Relaxed crystal structures

Si2Te3 (P-31m), relaxed in rev-vdW-DF2:
{"group": "P-31m", "cell": {"a": 6.81, "c": 6.995}, "sites": [["Si", "2c", "1/3", "2/3", 0], ["Si", "2e", 0, 0, 0.1646], ["Te", "6k", 0.3586, 0, 0.7362]]}

Ta2CTe2 (R-3m), relaxed in rev-vdW-DF2:
{"group": "R-3m", "cell": {"a": 3.38, "c": 29.433}, "sites": [["C", "3a", 0, 0, 0], ["Ta", "6c", 0, 0, 0.2946], ["Te", "6c", 0, 0, 0.1082]]}

AlSbTe3 (P-3m1), relaxed in rev-vdW-DF2:
{"group": "P-3m1", "cell": {"a": 4.261, "c": 21.1}, "sites": [["Te", "2d", "1/3", "2/3", 0.0817], ["Al", "2d", "2/3", "1/3", 0.1379], ["Te", "2d", "2/3", "1/3", 0.2589], ["Sb", "2c", 0, 0, 0.3512], ["Te", "2d", "1/3", "2/3", 0.4337]]}

MgSbTe2I (R-3m), relaxed in rev-vdW-DF2:
{"group": "R-3m", "cell": {"a": 4.27, "c": 61.367}, "sites": [["I", "6c", 0, 0, 0.3614], ["Mg", "6c", 0, 0, 0.0549], ["Te", "6c", 0, 0, 0.7487], ["Sb", "6c", 0, 0, 0.4487], ["Te", "6c", 0, 0, 0.1432]]}

MgAsTe2Br (R-3m), relaxed in rev-vdW-DF2:
{"group": "R-3m", "cell": {"a": 4.071, "c": 58.268}, "sites": [["Br", "6c", 0, 0, 0.3603], ["Mg", "6c", 0, 0, 0.0514], ["Te", "6c", 0, 0, 0.7486], ["As", "6c", 0, 0, 0.4476], ["Te", "6c", 0, 0, 0.1412]]}

MgSbTe2I (P321), relaxed in rev-vdW-DF2:
{"group": "P321", "cell": {"a": 11.248, "c": 21.408}, "sites": [["I", "2d", "1/3", "2/3", 0.086], ["I", "6g", 0.4771, 0.0968, 0.087], ["I", "6g", 0.1884, 0.2387, 0.0894], ["Mg", "2d", "2/3", "1/3", 0.1642], ["Mg", "6g", 0.5228, 0.9035, 0.1645], ["Mg", "6g", 0.8083, 0.7598, 0.1657], ["Te", "2c", 0, 0, 0.2438], ["Te", "6g", 0.1418, 0.4301, 0.2427], ["Te", "6g", 0.8569, 0.5712, 0.2432], ["Sb", "2d", "1/3", "2/3", 0.3403], ["Sb", "6g", 0.4772, 0.0958, 0.34], ["Sb", "6g", 0.1909, 0.2396, 0.338], ["Te", "2d", "2/3", "1/3", 0.421], ["Te", "6g", 0.5233, 0.903, 0.4202], ["Te", "6g", 0.8124, 0.7613, 0.4176]]}

Ta2CTe2 (P-3c1), relaxed in rev-vdW-DF2:
{"group": "P-3c1", "cell": {"a": 9.035, "c": 20.104}, "sites": [["C", "2b", 0, 0, 0], ["C", "12g", 0.1427, 0.4286, -0.0001], ["Ta", "4d", "1/3", "2/3", 0.0547], ["Ta", "12g", 0.4764, 0.0954, 0.0548], ["Ta", "12g", 0.1903, 0.2385, 0.0547], ["Te", "4d", "2/3", "1/3", 0.1561], ["Te", "12g", 0.5235, 0.9041, 0.1558], ["Te", "12g", 0.8102, 0.7615, 0.1554]]}

MgSbTe2I (R-3m), relaxed in r2SCAN+rVV10:
{"group": "R-3m", "cell": {"a": 4.25, "c": 62.099}, "sites": [["I", "6c", 0, 0, 0.3617], ["Mg", "6c", 0, 0, 0.0547], ["Te", "6c", 0, 0, 0.7481], ["Sb", "6c", 0, 0, 0.4477], ["Te", "6c", 0, 0, 0.1415]]}

Ta2CTe2 (P-3m1), relaxed in rev-vdW-DF2:
{"group": "P-3m1", "cell": {"a": 3.414, "c": 9.714}, "sites": [["Ta", "2d", "1/3", "2/3", 0.1136], ["C", "1a", 0, 0, 0], ["Te", "2d", "1/3", "2/3", 0.6775]]}

Ta2CTe2 (P63mc), relaxed in rev-vdW-DF2:
{"group": "P6_3mc", "cell": {"a": 3.405, "c": 19.481}, "sites": [["Te", "2a", 0, 0, 0.0892], ["Ta", "2b", "2/3", "1/3", 0.1926], ["C", "2b", "1/3", "2/3", 0.2476], ["Ta", "2a", 0, 0, 0.3083], ["Te", "2b", "1/3", "2/3", 0.4117]]}
